Relaxed structures: P63/mmc Hf2S(0001) on Fm-3m SrTe(100)

12 cells of Hf2S(0001) on 5 of SrTe(100), with [11-20] along [001]; the film is strained by −0.8% and −4.5% in the plane and +1.6% along its normal. The learned potential PET-MAD placed the film on the substrate, for up to three pairs of terminations. DFT then relaxed up to 6 Å on each side of the interface, with the rest of the substrate held and the rest of the film rigid, and the same atoms of each slab alone.

The interface (48 Hf, 24 S, 30 Sr and 30 Te atoms), relaxed in r2SCAN+rVV10:
132
Lattice="4.723 4.723 0 -14.169 9.446 0 0 0 43.2" pbc="T T F"
Te 0.004 0.004 6.75
Te -4.719 4.727 6.75
Te 0.004 4.727 6.75
Te -9.442 9.45 6.75
Te -4.719 9.45 6.75
Sr -2.355 2.364 6.877
Sr -7.078 7.087 6.877
Sr -2.355 7.087 6.877
Sr -11.801 11.81 6.877
Sr -7.078 11.81 6.877
Sr 0.007 0.005 10.092
Te -2.358 2.365 10.135
Te 2.365 2.365 10.135
Sr -4.716 4.728 10.092
Sr 0.007 4.728 10.092
Te -7.081 7.089 10.135
Te -2.358 7.089 10.135
Sr -9.439 9.45 10.092
Sr -4.716 9.45 10.092
Te -7.081 11.812 10.135
Te 0 0 13.442
Sr -2.361 2.361 13.442
Sr 2.361 2.361 13.442
Te -4.723 4.723 13.442
Te 0 4.723 13.442
Sr -7.084 7.085 13.442
Sr -2.362 7.085 13.442
Te -9.446 9.446 13.442
Te -4.723 9.446 13.442
Sr -7.085 11.808 13.442
Sr 0 0 16.782
Te -2.361 2.361 16.782
Te 2.361 2.361 16.782
Sr -4.723 4.723 16.782
Sr 0 4.723 16.782
Te -7.084 7.085 16.782
Te -2.362 7.085 16.782
Sr -9.446 9.446 16.782
Sr -4.723 9.446 16.782
Te -7.085 11.808 16.782
Sr -2.375 2.37 20.052
Sr 2.333 2.386 20.144
Te -0.005 4.722 20.11
Te -4.772 4.768 20.096
Sr -7.106 7.116 20.145
Te -4.71 9.443 20.088
Te -9.459 9.47 20.099
Te -9.421 14.141 20.081
Sr -2.343 7.061 20.177
Sr -7.07 11.804 20.162
Te -2.376 2.363 23.193
Sr -0.041 0.031 23.33
Sr -4.677 9.431 23.313
Sr -9.505 9.537 23.342
Sr -4.727 4.71 23.365
Sr -0.02 4.729 23.459
Te -6.97 11.727 23.654
Te -7.231 7.26 23.791
Te 2.354 2.356 23.934
Te -2.392 7.094 23.877
Hf -2.359 2.359 26.142
Hf -9.454 7.073 26.337
Hf -7.079 9.452 26.332
Hf -7.92 12.612 26.403
Hf 0.673 1.56 26.499
Hf 3.161 4.043 26.502
Hf -3.207 5.42 26.497
Hf -6.243 6.208 26.454
Hf -0.708 7.922 26.492
Hf -3.884 8.621 26.526
Hf -10.285 10.293 26.57
Hf 0.01 4.7 26.676
Hf -6.523 11.238 28.749
Hf -8.1 5.743 28.809
Hf -2.551 7.268 28.822
Hf -5.747 8.089 28.797
Hf -8.876 8.872 28.784
Hf -12.063 9.661 28.841
Hf -1.059 1.053 28.862
Hf 1.382 3.334 28.868
Hf -1.829 4.112 28.86
Hf -4.966 4.956 28.898
Hf 0.603 6.544 28.857
Hf -9.671 12.059 28.851
S -0.475 2.829 30.643
S -3.62 3.612 30.649
S 1.887 5.191 30.643
S -1.255 5.971 30.625
S -4.407 6.782 30.623
S -7.561 7.557 30.606
S -10.703 8.325 30.593
S -2.066 9.122 30.625
S -5.207 9.92 30.589
S -8.331 10.697 30.595
S -11.483 11.474 30.647
S -9.138 13.857 30.631
Hf -1.017 1.01 32.417
Hf 1.345 3.371 32.417
Hf -1.804 4.158 32.417
Hf -4.952 4.945 32.417
Hf -8.101 5.733 32.417
Hf 0.558 6.52 32.417
Hf -2.591 7.307 32.417
Hf -5.74 8.094 32.417
Hf -8.888 8.881 32.417
Hf -12.037 9.668 32.417
Hf -6.527 11.243 32.417
Hf -9.675 12.03 32.417
Hf 0.784 1.564 34.844
Hf -2.365 2.351 34.844
Hf 3.145 3.925 34.844
Hf -0.003 4.713 34.844
Hf -3.152 5.5 34.844
Hf -6.301 6.287 34.844
Hf -9.449 7.074 34.844
Hf -0.79 7.861 34.844
Hf -3.939 8.648 34.844
Hf -7.088 9.435 34.844
Hf -10.236 10.223 34.844
Hf -7.875 12.584 34.844
S -0.554 2.895 36.427
S -3.702 3.682 36.427
S 1.808 5.256 36.427
S -1.341 6.044 36.427
S -4.489 6.831 36.427
S -7.638 7.618 36.427
S -10.787 8.405 36.427
S -2.128 9.192 36.427
S -5.277 9.979 36.427
S -8.425 10.767 36.427
S -11.574 11.554 36.427
S -9.213 13.915 36.427

The strained slab of P63/mmc Hf2S(0001) alone (48 Hf and 24 S atoms), relaxed in r2SCAN+rVV10:
72
Lattice="4.723 4.723 0 -14.169 9.446 0 0 0 23.04" pbc="T T F"
Hf 0.783 1.575 6.537
Hf -2.366 2.362 6.537
Hf 3.145 3.936 6.537
Hf -0.004 4.723 6.537
Hf -3.153 5.511 6.537
Hf -6.301 6.298 6.537
Hf -9.45 7.085 6.537
Hf -0.791 7.872 6.537
Hf -3.94 8.659 6.537
Hf -7.089 9.446 6.537
Hf -10.237 10.234 6.537
Hf -7.876 12.595 6.537
Hf -1.022 1.019 8.886
Hf 1.339 3.38 8.886
Hf -1.81 4.167 8.886
Hf -4.958 4.955 8.886
Hf -8.107 5.742 8.886
Hf 0.552 6.529 8.886
Hf -2.597 7.316 8.886
Hf -5.745 8.103 8.886
Hf -8.894 8.89 8.886
Hf -12.043 9.678 8.886
Hf -6.533 11.252 8.886
Hf -9.681 12.039 8.886
S -0.48 2.839 10.685
S -3.629 3.626 10.685
S 1.881 5.2 10.685
S -1.267 5.988 10.685
S -4.416 6.775 10.685
S -7.564 7.562 10.685
S -10.713 8.349 10.685
S -2.054 9.136 10.685
S -5.203 9.924 10.685
S -8.352 10.711 10.685
S -11.5 11.498 10.685
S -9.139 13.859 10.685
Hf -1.022 1.02 12.481
Hf 1.339 3.381 12.481
Hf -1.809 4.168 12.481
Hf -4.958 4.955 12.481
Hf -8.107 5.743 12.481
Hf 0.552 6.53 12.481
Hf -2.597 7.317 12.481
Hf -5.745 8.104 12.481
Hf -8.894 8.891 12.481
Hf -12.043 9.678 12.481
Hf -6.532 11.253 12.481
Hf -9.681 12.04 12.481
Hf 0.778 1.574 14.907
Hf -2.37 2.361 14.907
Hf 3.14 3.936 14.907
Hf -0.009 4.723 14.907
Hf -3.158 5.51 14.907
Hf -6.306 6.297 14.907
Hf -9.455 7.084 14.907
Hf -0.796 7.871 14.907
Hf -3.945 8.659 14.907
Hf -7.093 9.446 14.907
Hf -10.242 10.233 14.907
Hf -7.88 12.594 14.907
S -0.559 2.905 16.49
S -3.708 3.692 16.49
S 1.802 5.267 16.49
S -1.347 6.054 16.49
S -4.495 6.841 16.49
S -7.644 7.628 16.49
S -10.793 8.415 16.49
S -2.134 9.203 16.49
S -5.282 9.99 16.49
S -8.431 10.777 16.49
S -11.58 11.564 16.49
S -9.218 13.926 16.49

The interface (48 Hf, 24 S, 30 Sr and 30 Te atoms), relaxed in r2SCAN+rVV10:
132
Lattice="4.723 4.723 0 -14.169 9.446 0 0 0 43.2" pbc="T T F"
Te 0.004 0.004 6.731
Te -4.719 4.727 6.731
Te 0.004 4.727 6.731
Te -9.442 9.45 6.731
Te -4.719 9.45 6.731
Sr -2.355 2.364 6.857
Sr -7.078 7.087 6.857
Sr -2.355 7.087 6.857
Sr -11.801 11.81 6.857
Sr -7.078 11.81 6.857
Sr 0.007 0.005 10.072
Te -2.358 2.365 10.115
Te 2.365 2.365 10.115
Sr -4.716 4.728 10.072
Sr 0.007 4.728 10.072
Te -7.081 7.089 10.115
Te -2.358 7.089 10.115
Sr -9.439 9.45 10.072
Sr -4.716 9.45 10.072
Te -7.081 11.812 10.115
Te 0 0 13.422
Sr -2.361 2.361 13.422
Sr 2.361 2.361 13.422
Te -4.723 4.723 13.422
Te 0 4.723 13.422
Sr -7.084 7.085 13.422
Sr -2.362 7.085 13.422
Te -9.446 9.446 13.422
Te -4.723 9.446 13.422
Sr -7.085 11.808 13.422
Sr 0 0 16.762
Te -2.361 2.361 16.762
Te 2.361 2.361 16.762
Sr -4.723 4.723 16.762
Sr 0 4.723 16.762
Te -7.084 7.085 16.762
Te -2.362 7.085 16.762
Sr -9.446 9.446 16.762
Sr -4.723 9.446 16.762
Te -7.085 11.808 16.762
Sr -2.36 2.356 20.081
Te -0.005 4.724 20.087
Sr -7.069 7.066 20.072
Sr -2.379 7.099 20.086
Te -9.436 9.432 20.132
Te -4.735 9.455 20.121
Sr -11.796 11.793 20.083
Sr -7.098 11.818 20.074
Te -0.015 0.011 20.157
Te -4.705 4.701 20.162
Te -7.078 7.075 23.326
Te -2.376 7.096 23.338
Te -11.8 11.795 23.321
Te -7.081 11.799 23.337
Sr 0 4.718 23.412
Te -2.364 2.358 23.481
Sr -9.415 9.411 23.627
Sr -4.755 9.475 23.607
Sr -4.759 4.754 23.78
Sr -9.403 14.121 23.781
S 0.77 1.587 26.449
S 3.127 3.945 26.449
S -0.011 4.726 26.44
S -3.146 5.503 26.445
S -9.455 7.095 26.419
S -0.788 7.861 26.445
S -3.934 8.649 26.44
S -7.104 9.447 26.419
S -10.257 10.248 26.441
S -2.365 2.357 26.504
S -6.294 6.286 26.458
S -7.888 12.603 26.465
Hf -7.645 7.637 28.042
Hf -5.296 10.01 28.039
Hf -0.561 2.924 28.065
Hf -3.717 3.709 28.067
Hf 1.79 5.276 28.065
Hf -1.358 6.073 28.059
Hf -4.498 6.856 28.056
Hf -10.796 8.422 28.054
Hf -2.141 9.212 28.056
Hf -8.431 10.788 28.055
Hf -11.584 11.576 28.055
Hf -9.229 13.943 28.062
Hf -1.139 1.13 30.512
Hf 1.227 3.487 30.511
Hf -1.925 4.279 30.51
Hf -5.078 5.069 30.516
Hf -8.222 5.849 30.504
Hf 0.435 6.639 30.51
Hf -2.711 7.425 30.51
Hf -5.858 8.213 30.504
Hf -9.006 8.997 30.51
Hf -12.155 9.783 30.508
Hf -6.644 11.358 30.506
Hf -9.793 12.147 30.508
S 0.683 1.669 32.314
S -2.466 2.456 32.314
S 3.045 4.031 32.314
S -0.104 4.818 32.314
S -3.253 5.605 32.314
S -6.401 6.392 32.314
S -9.55 7.179 32.314
S -0.891 7.966 32.314
S -4.04 8.754 32.314
S -7.189 9.541 32.314
S -10.337 10.328 32.314
S -7.976 12.69 32.314
Hf -1.134 1.128 34.097
Hf 1.227 3.49 34.097
Hf -1.921 4.277 34.097
Hf -5.07 5.064 34.097
Hf -8.219 5.851 34.097
Hf 0.44 6.638 34.097
Hf -2.709 7.425 34.097
Hf -5.857 8.213 34.097
Hf -9.006 9 34.097
Hf -12.155 9.787 34.097
Hf -6.644 11.361 34.097
Hf -9.793 12.148 34.097
Hf -0.581 2.936 36.442
Hf -3.73 3.723 36.442
Hf 1.78 5.298 36.442
Hf -1.368 6.085 36.442
Hf -4.517 6.872 36.442
Hf -7.666 7.659 36.442
Hf -10.814 8.446 36.442
Hf -2.155 9.233 36.442
Hf -5.304 10.021 36.442
Hf -8.453 10.808 36.442
Hf -11.601 11.595 36.442
Hf -9.24 13.956 36.442

The strained slab of P63/mmc Hf2S(0001) alone (48 Hf and 24 S atoms), relaxed in r2SCAN+rVV10:
72
Lattice="4.723 4.723 0 -14.169 9.446 0 0 0 23.04" pbc="T T F"
S 0.823 1.532 6.504
S -2.326 2.318 6.504
S 3.184 3.893 6.504
S 0.036 4.68 6.504
S -3.113 5.467 6.504
S -6.261 6.254 6.504
S -9.411 7.041 6.504
S -0.752 7.829 6.504
S -3.9 8.616 6.504
S -7.049 9.404 6.504
S -10.197 10.19 6.504
S -7.836 12.551 6.504
Hf -0.54 2.892 8.076
Hf -3.688 3.679 8.076
Hf 1.822 5.253 8.077
Hf -1.327 6.04 8.076
Hf -4.475 6.828 8.076
Hf -7.624 7.615 8.076
Hf -10.773 8.402 8.076
Hf -2.114 9.189 8.077
Hf -5.262 9.976 8.077
Hf -8.411 10.763 8.077
Hf -11.56 11.551 8.076
Hf -9.198 13.912 8.076
Hf -1.123 1.113 10.573
Hf 1.238 3.474 10.573
Hf -1.91 4.261 10.573
Hf -5.059 5.049 10.573
Hf -8.208 5.836 10.573
Hf 0.451 6.623 10.573
Hf -2.698 7.41 10.573
Hf -5.846 8.197 10.573
Hf -8.995 8.984 10.573
Hf -12.143 9.772 10.573
Hf -6.633 11.346 10.573
Hf -9.782 12.133 10.573
S 0.697 1.654 12.365
S -2.452 2.441 12.365
S 3.058 4.015 12.365
S -0.09 4.802 12.365
S -3.239 5.59 12.365
S -6.388 6.377 12.365
S -9.536 7.164 12.365
S -0.877 7.951 12.365
S -4.026 8.738 12.365
S -7.175 9.525 12.365
S -10.323 10.312 12.365
S -7.962 12.674 12.365
Hf -1.12 1.113 14.148
Hf 1.241 3.474 14.148
Hf -1.908 4.261 14.148
Hf -5.056 5.048 14.148
Hf -8.205 5.836 14.148
Hf 0.454 6.623 14.148
Hf -2.695 7.41 14.148
Hf -5.843 8.197 14.148
Hf -8.992 8.984 14.148
Hf -12.141 9.771 14.148
Hf -6.631 11.346 14.148
Hf -9.779 12.133 14.148
Hf -0.567 2.921 16.493
Hf -3.716 3.708 16.493
Hf 1.794 5.282 16.493
Hf -1.355 6.069 16.493
Hf -4.503 6.856 16.493
Hf -7.652 7.644 16.493
Hf -10.801 8.431 16.493
Hf -2.142 9.218 16.493
Hf -5.29 10.005 16.493
Hf -8.439 10.792 16.493
Hf -11.588 11.579 16.493
Hf -9.226 13.941 16.493
